Relaxed structures: P63/mmc PdTe(10-10) on P63/mmc LaSeF(10-12)

2 cells of PdTe(10-10) on 1 of LaSeF(10-12), with [1-210] along [1-210]; the film is strained by +0.9% and −4.0% in the plane and +1.8% along its normal. The learned potential PET-MAD placed the film on the substrate, for up to three pairs of terminations. DFT then relaxed up to 6 Å on each side of the interface, with the rest of the substrate held and the rest of the film rigid, and the same atoms of each slab alone.

The interface (14 F, 14 La, 16 Pd, 14 Se and 16 Te atoms), relaxed in r2SCAN+rVV10:
74
Lattice="4.2054 0 0 0 10.9627 0 0 0 46.08" pbc="T T F"
F 2.107 9.999 6.649
Se 2.1 2.071 7.115
La 0 4.221 7.158
Se 4.202 7.38 7.337
F 2.102 5.147 7.582
La 0.004 10.403 7.601
F 0.003 1.192 9.413
La 2.103 6.835 9.432
Se 2.104 9.865 9.946
Se 4.2 4.351 10.008
La 2.106 1.96 10.384
F 0.003 7.522 10.475
F 2.103 3.621 12.234
La 0 9.102 12.234
Se 0 1.283 12.687
Se 2.103 6.765 12.687
La 0 4.428 13.141
F 2.103 9.909 13.141
La 2.103 0.559 14.955
F 0 6.041 14.955
Se 2.103 3.703 15.409
Se 0 9.185 15.409
F 0 1.366 15.863
La 2.103 6.847 15.863
La 0 2.979 17.677
F 2.103 8.46 17.677
Se 2.103 0.642 18.131
Se 0 6.123 18.131
F 2.103 3.786 18.584
La 0 9.267 18.584
La 2.103 5.455 20.377
F 0 10.907 20.391
Se 0 3.067 20.894
Se 2.103 8.576 20.873
La 2.103 0.749 21.295
F 0.001 6.261 21.293
La 0 7.766 23.217
F 2.103 2.228 23.377
Se 2.104 5.318 23.395
Se 0.001 10.844 23.369
La 0.001 3.247 23.955
F 2.104 8.327 24.167
Te 0.005 0.477 25.98
Te 0.005 6.003 26.217
Pd 2.108 1.882 27.121
Pd 2.107 10.108 27.273
Pd 2.109 4.608 27.368
Pd 2.107 7.354 27.457
Te 0.006 3.158 28.362
Te 0.005 8.764 28.432
Te 2.108 0.522 29.706
Te 2.109 5.952 29.806
Pd 0.006 1.882 30.867
Pd 0.006 4.603 30.948
Pd 0.007 7.353 30.907
Pd 0.006 10.093 30.872
Te 2.109 3.245 32.121
Te 2.109 8.726 32.121
Te 0.006 0.504 33.346
Te 0.006 5.985 33.346
Pd 2.113 1.867 34.572
Pd 2.107 4.618 34.571
Pd 2.113 7.349 34.572
Pd 2.107 10.099 34.571
Te 0.008 3.241 35.733
Te 0.008 8.723 35.733
Te 2.116 0.496 37.116
Te 2.116 5.977 37.116
Pd 0.017 1.877 38.177
Pd 0.015 4.592 38.179
Pd 0.017 7.358 38.177
Pd 0.015 10.073 38.179
Te 2.118 3.235 39.402
Te 2.118 8.717 39.402

The slab of P63/mmc LaSeF(10-12) alone (14 F, 14 La and 14 Se atoms), relaxed in r2SCAN+rVV10:
42
Lattice="4.2054 0 0 0 10.9627 0 0 0 30.72" pbc="T T F"
F 2.107 9.999 6.598
Se 2.1 2.071 7.064
La 0 4.221 7.107
Se 4.202 7.38 7.287
F 2.102 5.147 7.531
La 0.004 10.403 7.551
F 0.003 1.192 9.362
La 2.103 6.835 9.381
Se 2.104 9.865 9.895
Se 4.2 4.351 9.957
La 2.106 1.96 10.333
F 0.003 7.522 10.424
F 2.103 3.621 12.183
La 0 9.102 12.183
Se 0 1.283 12.636
Se 2.103 6.765 12.636
La 0 4.428 13.09
F 2.103 9.909 13.09
La 2.103 0.559 14.905
F 0 6.041 14.905
Se 2.103 3.703 15.358
Se 0 9.185 15.358
F 0 1.366 15.812
La 2.103 6.847 15.812
La 0 2.979 17.626
F 2.103 8.46 17.626
Se 2.103 0.642 18.08
Se 0 6.123 18.08
F 2.103 3.786 18.534
La 0 9.267 18.534
F 0 10.848 20.301
La 2.103 5.444 20.368
Se 0 3.056 20.765
Se 2.103 8.511 20.83
La 2.103 0.605 21.321
F 0 6.215 21.345
F 2.103 2.255 23.218
La 0 7.954 23.153
Se 0.001 0.028 23.436
La 0.001 3.18 23.624
Se 2.103 5.347 23.633
F 2.103 8.367 24.136

The strained slab of P63/mmc PdTe(10-10) alone (16 Pd and 16 Te atoms), relaxed in r2SCAN+rVV10:
32
Lattice="4.2054 0 0 0 10.9627 0 0 0 26.88" pbc="T T F"
Te 0.014 0.601 6.834
Te 0.014 6.082 6.834
Pd 2.117 1.969 8.027
Pd 2.117 4.717 8.029
Pd 2.117 7.45 8.027
Pd 2.117 10.198 8.029
Te 0.014 3.344 9.082
Te 0.014 8.825 9.082
Te 2.114 0.605 10.47
Te 2.114 6.086 10.47
Pd 0.01 1.978 11.604
Pd 0.011 4.715 11.603
Pd 0.01 7.46 11.604
Pd 0.011 10.196 11.603
Te 2.113 3.349 12.829
Te 2.113 8.83 12.829
Te 0.01 0.608 14.054
Te 0.01 6.089 14.054
Pd 2.117 1.971 15.28
Pd 2.111 4.722 15.278
Pd 2.117 7.453 15.28
Pd 2.111 10.203 15.278
Te 0.011 3.345 16.441
Te 0.011 8.827 16.441
Te 2.119 0.6 17.824
Te 2.119 6.082 17.824
Pd 0.021 1.981 18.884
Pd 0.018 4.696 18.887
Pd 0.021 7.462 18.884
Pd 0.018 10.177 18.887
Te 2.121 3.339 20.11
Te 2.121 8.821 20.11
